Relaxed structures: Im-3m Na(110) on P63/mmc MnSb(10-10)

2 cells of Na(110) on 1 of MnSb(10-10), with [001] along [1-210]; the film is strained by −1.4% and −2.6% in the plane and +1.6% along its normal. The learned potential PET-MAD placed the film on the substrate, for up to three pairs of terminations. DFT then relaxed up to 6 Å on each side of the interface, with the rest of the substrate held and the rest of the film rigid, and the same atoms of each slab alone.

The interface (Mn8Na8Sb8), relaxed in r2SCAN+rVV10:
24
Lattice="4.1246 0 0 0 5.7632 0 0 0 38.4" pbc="T T F"
Sb 0 1.441 7.172
Mn 2.062 0 8.363
Mn 2.062 2.882 8.363
Sb 0 4.322 9.553
Sb 2.062 1.441 10.744
Mn 0 0 11.935
Mn 0 2.882 11.935
Sb 2.062 4.322 13.125
Sb 0 1.441 14.316
Mn 2.062 2.882 15.501
Mn 2.062 5.762 15.501
Sb 0 4.322 16.653
Sb 2.062 1.441 17.87
Mn 0 0.007 19.045
Mn 0 2.875 19.045
Sb 2.062 4.322 20.23
Na 2.065 1.442 21.39
Na 0.002 4.328 22.505
Na 4.113 1.427 25.022
Na 2.056 4.301 25.412
Na 2.058 1.39 28.236
Na 4.12 4.272 28.236
Na 4.12 1.394 31.239
Na 2.058 4.276 31.239

The strained slab of Im-3m Na(110) alone (Na8), relaxed in r2SCAN+rVV10:
8
Lattice="4.1246 0 0 0 5.7632 0 0 0 22.4" pbc="T T F"
Na 2.058 1.394 6.695
Na 4.12 4.276 6.695
Na 4.12 1.394 9.7
Na 2.058 4.276 9.7
Na 2.059 1.389 12.702
Na 4.121 4.271 12.702
Na 4.121 1.393 15.705
Na 2.059 4.274 15.705
